Relaxed structures from a DFT study of the aqueous equilibrium [Hf(OH)4(H2O)2] + C3H7NO2 ⇌ [Hf(C3H6NO2)(OH)3(H2O)] + 2 H2O; ligand, in any protonation state: L-alaninate

They can include metastable forms and fragments. Learned potentials proposed many of the starting structures.

A dissolved species (3 C, 11 H, 1 Hf, 1 N and 6 O atoms, singlet), relaxed in B3LYP-D4 in a continuum of water:
22
pbc="F F F"
Hf 0.833 0.37 -1.437
N 0.445 -0.584 0.714
C -0.926 -1.124 0.858
C -1.41 -1.167 2.302
C -1.865 -0.353 -0.085
O -3.087 -0.382 0.071
O -1.282 0.269 -1.061
H 1.13 -1.31 0.939
H 0.596 0.161 1.401
H -0.909 -2.148 0.446
H -0.722 -1.773 2.91
H -2.412 -1.616 2.364
H -1.455 -0.152 2.727
O 2.736 0.558 -0.843
O 0.507 2.286 -0.108
O 0.899 -1.403 -2.362
O 0.712 1.587 -3.045
H 3.152 0.524 0.028
H -0.341 2.751 -0.201
H 1.194 2.97 -0.164
H 1.654 -2.003 -2.417
H 0.552 2.54 -3.036

A dissolved species (3 C, 13 H, 1 Hf, 1 N and 7 O atoms, singlet), relaxed in B3LYP-D4 in a continuum of water:
25
pbc="F F F"
Hf 0.241 -0.374 -1.874
N 0.31 -0.237 1.917
C -0.782 0.776 1.976
C -0.189 2.172 2.162
C -1.657 0.704 0.714
O -1.204 0.052 -0.289
O -2.745 1.292 0.737
H 0.934 -0.086 1.048
H 0.894 -0.185 2.76
H -1.42 0.523 2.834
H -1 2.906 2.262
H 0.422 2.203 3.077
H 0.44 2.451 1.303
O 0.074 1.455 -2.708
O 0.42 -2.443 -0.717
O 1.606 0.167 -0.358
O 1.68 -1.048 -3.135
O -1.282 -1.381 -2.806
H -0.066 -1.191 1.866
H -0.609 1.697 -3.348
H 1.272 -2.632 -0.293
H 0.184 -3.243 -1.214
H 2.532 -0.1 -0.438
H 2.088 -1.922 -3.075
H -2.142 -1.556 -2.402

A dissolved species (3 C, 13 H, 1 Hf, 1 N and 7 O atoms, singlet), relaxed in B3LYP-D4 in a continuum of water:
25
pbc="F F F"
Hf -1.004 -0.172 -0.164
N 0.787 -0.891 1.259
C 1.811 0.149 1.474
C 2.891 0.097 0.39
C 1.1 1.505 1.437
O -0.047 1.508 0.838
O 1.625 2.51 1.925
H 0.344 -1.133 2.149
H 1.21 -1.754 0.909
H 2.283 0.038 2.463
H 3.399 -0.879 0.415
H 2.453 0.239 -0.609
H 3.639 0.883 0.564
O 0.075 -1.416 -1.396
O -1.899 -1.477 1.115
O -2.594 -0.891 -1.737
O -2.621 1.139 -0.091
O -0.424 1.258 -1.962
H -3.495 -0.605 -1.512
H -0.137 -1.493 -2.336
H -0.98 2.049 -2.058
H -2.865 -1.532 1.114
H -2.532 1.86 0.547
H -2.642 -1.848 -1.89
H -0.374 0.858 -2.844

A dissolved species (3 C, 11 H, 1 Hf, 1 N and 6 O atoms, singlet), relaxed in B3LYP-D4 in a continuum of water:
22
pbc="F F F"
Hf -0.314 0.172 -2.365
N 1.512 0.184 2.275
C 0.301 -0.552 1.799
C -0.919 -0.169 2.63
C 0.107 -0.286 0.314
O -0.847 -0.855 -0.286
O 0.886 0.493 -0.303
H 1.707 -0.037 3.261
H 1.39 1.204 2.201
H 0.523 -1.624 1.917
H -1.781 -0.763 2.302
H -0.733 -0.381 3.693
H -1.155 0.9 2.508
O 0.931 -1.43 -2.535
O 0.754 1.458 -3.503
O -1.504 1.649 -1.615
O -1.696 -0.656 -3.59
H 2.349 -0.063 1.728
H 1.407 -1.971 -1.893
H 1.501 1.152 -4.036
H -1.886 1.777 -0.738
H -2.533 -0.202 -3.761

A dissolved species with 12 outer waters (3 C, 35 H, 1 Hf, 1 N and 18 O atoms, singlet), relaxed in B3LYP-D4 in a continuum of water:
58
pbc="F F F"
Hf -0.565 0.231 -0.414
N -0.534 -0.434 1.878
C -1.8 -1.067 2.307
C -2.062 -0.945 3.804
C -2.938 -0.525 1.434
O -4.119 -0.597 1.804
O -2.584 -0.033 0.297
H 0.252 -1.049 2.107
H -0.382 0.425 2.417
H -1.729 -2.133 2.035
H -1.229 -1.395 4.366
H -2.987 -1.468 4.082
H -2.153 0.113 4.097
O 1.435 0.505 -0.196
O -0.932 2.227 0.555
O -0.557 -1.674 -1.063
O -0.892 1.124 -2.217
H 1.959 0.259 0.604
H -1.84 2.539 0.825
H -0.377 3.037 0.372
H 0.053 -2.061 -1.725
H -1.162 2.05 -2.292
O 1.369 -2.845 -2.753
H 1.996 -2.087 -2.634
H 1.231 -2.929 -3.708
O 2.588 2.888 -0.981
H 2.188 2.013 -0.754
H 2.52 2.968 -1.961
O 1.688 -2.642 2.598
H 1.084 -3.06 1.924
H 1.264 -2.787 3.457
O 2.787 -0.608 -2.249
H 3.741 -0.497 -2.13
H 2.348 -0.2 -1.452
O 0.606 4.351 0.091
H 0.233 4.927 -0.594
H 1.377 3.89 -0.345
O 2.931 -0.274 1.976
H 2.81 0.331 2.723
H 2.499 -1.117 2.257
O -5.488 1.534 0.749
H -5.08 0.685 1.052
H -5.611 1.424 -0.206
O -3.323 3.117 1.353
H -4.118 2.591 1.085
H -3.498 4.021 1.049
O 2.287 3.169 -3.729
H 3.123 3.175 -4.219
H 1.87 2.292 -3.938
O 1.11 0.732 -4.054
H 0.353 0.851 -3.427
H 1.767 0.226 -3.529
O 0.072 -3.699 0.723
H -0.22 -2.948 0.15
H 0.651 -4.235 0.132
O 1.695 -5.025 -1.122
H 1.668 -4.276 -1.766
H 2.623 -5.086 -0.848

A dissolved species with 12 outer waters (3 C, 35 H, 1 Hf, 1 N and 18 O atoms, singlet), relaxed in B3LYP-D4 in a continuum of water:
58
pbc="F F F"
Hf 0.053 -0.428 -0.479
N -0.014 -1.899 1.387
C -1.316 -2.577 1.545
C -1.625 -2.965 2.987
C -2.413 -1.728 0.893
O -3.604 -1.922 1.158
O -2.003 -0.852 0.031
H 0.734 -2.606 1.333
H 0.184 -1.331 2.215
H -1.28 -3.488 0.923
H -0.829 -3.616 3.376
H -2.578 -3.506 3.053
H -1.687 -2.067 3.623
O 2.053 -0.306 -0.096
O -0.168 1.105 1.202
O 0.205 -1.951 -1.793
O -0.362 1.086 -1.758
H 2.392 -0.125 0.809
H -1.005 1.654 1.138
H 0.563 1.761 1.214
H 1.048 -2.425 -1.89
H -0.474 1.998 -1.421
O -1.944 -3.651 -1.978
H -1.612 -4.472 -2.368
H -1.152 -3.06 -1.925
O -2.267 2.726 0.845
H -2.896 2.219 0.274
H -1.737 3.26 0.216
O 1.979 -4.102 0.971
H 2.463 -3.637 0.246
H 2.628 -4.195 1.684
O 1.648 1.921 -3.435
H 2.37 1.921 -2.769
H 0.893 1.534 -2.925
O 2.902 0.632 2.396
H 2.663 1.523 2.065
H 3.861 0.664 2.528
O 3.288 1.835 -1.166
H 2.899 0.976 -0.843
H 4.25 1.717 -1.142
O -0.269 3.808 -0.766
H 0.093 4.159 -1.615
H 0.509 3.603 -0.209
O 3.048 -2.626 -1.082
H 3.991 -2.593 -1.296
H 2.812 -1.727 -0.729
O -5.766 -0.32 0.556
H -6.067 0.041 1.404
H -5.006 -0.908 0.785
O 0.744 4.501 -3.237
H 1.133 3.6 -3.387
H 1.501 5.106 -3.228
O 1.931 2.939 0.94
H 2.271 3.757 1.334
H 2.536 2.708 0.192
O -3.797 1.132 -0.791
H -4.615 0.8 -0.36
H -3.163 0.398 -0.633

A dissolved species with 12 outer waters (3 C, 37 H, 1 Hf, 1 N and 19 O atoms, singlet), relaxed in B3LYP-D4 in a continuum of water:
61
pbc="F F F"
Hf -0.862 -0.469 -1.29
N -1.258 0.236 2.436
C -2.285 1.256 2.105
C -1.654 2.647 2.027
C -2.996 0.91 0.791
O -2.492 -0.017 0.068
O -4.006 1.563 0.485
H -0.544 0.154 1.668
H -0.755 0.486 3.315
H -3.041 1.235 2.904
H -2.429 3.395 1.815
H -1.177 2.9 2.984
H -0.894 2.688 1.232
O -0.967 1.445 -1.932
O -0.922 -2.54 -0.236
O 0.484 -0.111 0.278
O 0.709 -1.076 -2.495
O -2.219 -1.365 -2.582
H -1.678 -0.71 2.538
H -1.859 1.842 -2.056
H -0.037 -2.87 0.094
H -1.299 -3.242 -0.828
H 1.079 -0.824 0.55
H 0.52 -1.596 -3.29
H -3.135 -1.053 -2.588
O 1.96 2.067 0.664
H 1.56 2.701 0.021
H 1.385 1.257 0.561
O -3.6 2.444 -2.128
H -3.886 2.088 -1.256
H -4.1 1.932 -2.782
O 2.913 -1.897 -1.146
H 2.113 -1.644 -1.68
H 3.319 -1.027 -0.918
O 2.413 0.936 -3.263
H 2.877 0.62 -4.053
H 1.774 0.213 -3.035
O 0.648 3.508 -1.291
H 0.037 2.759 -1.539
H 0.067 4.199 -0.94
O 3.871 0.716 -0.9
H 3.453 0.865 -1.78
H 3.295 1.227 -0.286
O -2.057 -4.001 -2.205
H -2.926 -4.381 -2.005
H -2.235 -3.056 -2.474
O 1.471 -3.371 0.61
H 1.66 -3.132 1.53
H 2.101 -2.835 0.061
O 4.625 -3.383 -2.703
H 4.009 -2.859 -2.133
H 4.677 -4.25 -2.274
O -2.317 -2.427 2.215
H -1.945 -3.123 2.777
H -1.868 -2.534 1.347
O 1.807 2.842 3.255
H 2.723 2.931 3.556
H 1.871 2.575 2.299
O 0.28 1.078 4.675
H 0.889 1.695 4.193
H 0.855 0.385 5.034

A dissolved species with 12 outer waters (3 C, 37 H, 1 Hf, 1 N and 19 O atoms, singlet), relaxed in B3LYP-D4 in a continuum of water:
61
pbc="F F F"
Hf -0.301 0.15 -1.081
N -0.108 0.589 2.806
C -1.458 1.215 2.74
C -1.347 2.71 2.447
C -2.275 0.502 1.656
O -1.636 0.109 0.63
O -3.501 0.357 1.81
H 0.414 0.668 1.88
H 0.458 1.034 3.537
H -1.947 1.049 3.709
H -2.349 3.159 2.42
H -0.764 3.205 3.238
H -0.854 2.883 1.478
O -0.692 2.081 -1.528
O 0.19 -2.024 -0.436
O 1.148 0.618 0.387
O 0.989 -0.128 -2.64
O -1.894 -0.76 -2.053
H -0.205 -0.424 3.037
H -1.254 2.366 -2.284
H 0.976 -2.065 0.161
H -0.559 -2.513 0.021
H 1.796 1.333 0.222
H 1.28 -1.035 -2.847
H -2.649 -1.071 -1.521
O 2.96 2.732 -0.204
H 3.508 3.112 0.497
H 2.204 3.362 -0.341
O 4.08 -1.635 -1.258
H 3.984 -0.701 -1.587
H 5.022 -1.853 -1.327
O -3.935 -1.653 -0.096
H -4.843 -1.991 -0.115
H -3.937 -0.907 0.549
O -2.676 0.202 -4.396
H -3.605 -0.041 -4.525
H -2.415 -0.204 -3.515
O -2.293 2.807 -3.693
H -1.766 3.232 -4.386
H -2.469 1.89 -4.028
O 1.725 -3.286 2.968
H 2.3 -3.171 3.739
H 2.086 -2.674 2.278
O -0.723 -2.161 3.219
H -1.124 -2.372 4.075
H 0.158 -2.621 3.213
O 0.716 4.173 -0.675
H 0.157 3.4 -0.98
H 0.299 4.473 0.147
O -1.805 -3.198 0.864
H -1.571 -2.842 1.752
H -2.602 -2.698 0.575
O 3.499 0.837 -2.209
H 2.563 0.561 -2.398
H 3.41 1.519 -1.509
O 2.483 -1.588 1.007
H 2.067 -0.691 0.854
H 3.147 -1.684 0.287
O 1.936 -2.922 -2.564
H 2.746 -2.565 -2.138
H 1.256 -2.849 -1.866
